Relaxed structures: P-3m1 Ge2Sb2Te5(0001) on Fm-3m HfO2(111)

3 cells of Ge2Sb2Te5(0001) on 4 of HfO2(111), with [01-10] along [10-1]; the film is strained by −3.1% and −3.1% in the plane and +3.1% along its normal. The learned potential PET-MAD placed the film on the substrate, for up to three pairs of terminations. DFT then relaxed up to 6 Å on each side of the interface, with the rest of the substrate held and the rest of the film rigid, and the same atoms of each slab alone.

The interface (12 Ge, 28 Hf, 56 O, 12 Sb and 30 Te atoms), relaxed in r2SCAN+rVV10:
138
Lattice="7.1247 0 0 -3.5624 6.1702 0 0 0 69.12" pbc="T T F"
O 0.002 2.056 7.283
O 3.564 2.056 7.283
O -1.779 5.141 7.283
O 1.783 5.141 7.283
Hf 1.778 3.079 8.081
Hf 5.341 3.079 8.081
Hf -0.003 6.164 8.081
Hf 3.559 6.164 8.081
O 1.782 1.027 8.814
O 5.344 1.027 8.814
O 0.001 4.112 8.814
O 3.563 4.112 8.814
O 1.781 3.083 10.215
O 5.344 3.083 10.215
O 0 6.168 10.215
O 3.562 6.168 10.215
Hf 1.775 1.026 10.957
Hf 5.337 1.026 10.957
Hf -0.006 4.111 10.957
Hf 3.556 4.111 10.957
O 0 2.055 11.685
O 3.562 2.055 11.685
O -1.782 5.14 11.685
O 1.781 5.14 11.685
O 1.781 1.028 13.153
O 5.343 1.028 13.153
O 0 4.114 13.153
O 3.562 4.114 13.153
Hf 0 2.057 13.88
Hf 3.562 2.057 13.88
Hf -1.781 5.142 13.88
Hf 1.781 5.142 13.88
O 0 0 14.607
O 3.562 0 14.607
O -1.781 3.085 14.607
O 1.781 3.085 14.607
O 0 2.057 16.061
O 3.562 2.057 16.061
O -1.781 5.142 16.061
O 1.781 5.142 16.061
Hf 0 0 16.788
Hf 3.562 0 16.788
Hf -1.781 3.085 16.788
Hf 1.781 3.085 16.788
O 1.781 1.028 17.516
O 5.343 1.028 17.516
O 0 4.114 17.516
O 3.562 4.114 17.516
O 0 0 18.97
O 3.562 0 18.97
O -1.781 3.085 18.97
O 1.781 3.085 18.97
Hf 1.781 1.028 19.697
Hf 5.343 1.028 19.697
Hf 0 4.114 19.697
Hf 3.562 4.114 19.697
O 0 2.057 20.424
O 3.562 2.057 20.424
O -1.781 5.142 20.424
O 1.781 5.142 20.424
O 1.769 1.014 21.895
O 5.356 1.023 21.883
O -0.007 4.116 21.91
O 3.569 4.13 21.893
Hf -0.004 2.054 22.623
Hf 3.564 2.056 22.634
Hf -1.783 5.144 22.619
Hf 1.783 5.144 22.625
O 1.796 3.073 23.345
O 3.579 0.025 23.362
O 7.113 0.004 23.39
O 5.324 3.068 23.365
O -1.751 5.136 24.744
O 0.007 2.093 24.76
O 3.547 2.063 24.799
O 1.758 5.107 24.765
Hf -1.778 3.103 25.501
Hf 1.766 3.078 25.491
Hf -3.558 6.168 25.506
Hf 0.007 6.159 25.501
O 1.747 1.018 26.277
O 5.358 1.003 26.255
O -0.014 4.118 26.316
O 3.596 4.149 26.273
Te -1.119 2.046 29.34
Te 2.401 4.068 29.34
Te -1.104 6.113 29.34
Sb 3.621 2.019 31.09
Sb 0.059 4.075 31.085
Sb -3.502 6.132 31.117
Te 1.249 2.005 33.173
Te -2.328 4.079 33.177
Te 1.256 6.14 33.173
Ge -1.129 2.016 34.88
Ge 2.434 4.073 34.88
Ge -1.129 6.13 34.88
Te 3.62 2.017 36.65
Te 0.058 4.074 36.65
Te -3.504 6.13 36.65
Ge 1.243 2.016 38.418
Ge -2.319 4.073 38.418
Ge 1.243 6.13 38.418
Te -1.132 2.016 40.128
Te 2.431 4.073 40.128
Te -1.132 6.13 40.128
Sb 3.618 2.016 42.219
Sb 0.055 4.073 42.219
Sb -3.507 6.13 42.219
Te 1.243 2.015 43.979
Te -2.32 4.072 43.979
Te 1.243 6.128 43.979
Te -1.125 2.017 47.191
Te 2.437 4.074 47.191
Te -1.125 6.131 47.191
Sb 3.624 2.02 48.953
Sb 0.062 4.077 48.953
Sb -3.501 6.133 48.953
Te 1.248 2.017 51.047
Te -2.315 4.073 51.047
Te 1.248 6.13 51.047
Ge -1.129 2.016 52.756
Ge 2.434 4.073 52.756
Ge -1.129 6.13 52.756
Te 3.62 2.017 54.526
Te 0.058 4.074 54.526
Te -3.504 6.13 54.526
Ge 1.243 2.016 56.294
Ge -2.319 4.073 56.294
Ge 1.243 6.13 56.294
Te -1.13 2.018 57.999
Te 2.432 4.075 57.999
Te -1.13 6.131 57.999
Sb 3.623 2.02 60.081
Sb 0.061 4.077 60.081
Sb -3.501 6.134 60.081
Te 1.246 2.016 61.846
Te -2.316 4.073 61.846
Te 1.246 6.13 61.846

The strained slab of P-3m1 Ge2Sb2Te5(0001) alone (12 Ge, 12 Sb and 30 Te atoms), relaxed in r2SCAN+rVV10:
54
Lattice="7.1247 0 0 -3.5624 6.1702 0 0 0 46.08" pbc="T T F"
Te -1.122 2.021 6.793
Te 2.44 4.078 6.794
Te -1.122 6.135 6.794
Sb 3.628 2.02 8.547
Sb 0.066 4.076 8.547
Sb -3.497 6.134 8.547
Te 1.253 2.019 10.625
Te -2.31 4.077 10.625
Te 1.252 6.133 10.625
Ge -1.124 2.018 12.334
Ge 2.438 4.075 12.334
Ge -1.124 6.132 12.334
Te 3.625 2.019 14.104
Te 0.063 4.075 14.104
Te -3.5 6.132 14.104
Ge 1.248 2.018 15.872
Ge -2.314 4.075 15.872
Ge 1.248 6.132 15.872
Te -1.127 2.018 17.582
Te 2.435 4.075 17.582
Te -1.127 6.131 17.582
Sb 3.623 2.018 19.673
Sb 0.06 4.075 19.673
Sb -3.502 6.132 19.673
Te 1.247 2.017 21.432
Te -2.315 4.074 21.432
Te 1.247 6.13 21.432
Te -1.12 2.019 24.645
Te 2.442 4.076 24.645
Te -1.12 6.133 24.645
Sb 3.629 2.022 26.407
Sb 0.066 4.079 26.407
Sb -3.496 6.135 26.407
Te 1.252 2.019 28.501
Te -2.31 4.075 28.501
Te 1.252 6.132 28.501
Ge -1.124 2.018 30.21
Ge 2.438 4.075 30.21
Ge -1.124 6.132 30.21
Te 3.625 2.019 31.979
Te 0.063 4.075 31.979
Te -3.5 6.132 31.979
Ge 1.248 2.018 33.748
Ge -2.314 4.075 33.748
Ge 1.248 6.132 33.748
Te -1.126 2.02 35.453
Te 2.437 4.077 35.453
Te -1.126 6.133 35.453
Sb 3.628 2.022 37.535
Sb 0.066 4.079 37.535
Sb -3.497 6.136 37.535
Te 1.251 2.018 39.299
Te -2.311 4.075 39.299
Te 1.251 6.132 39.299
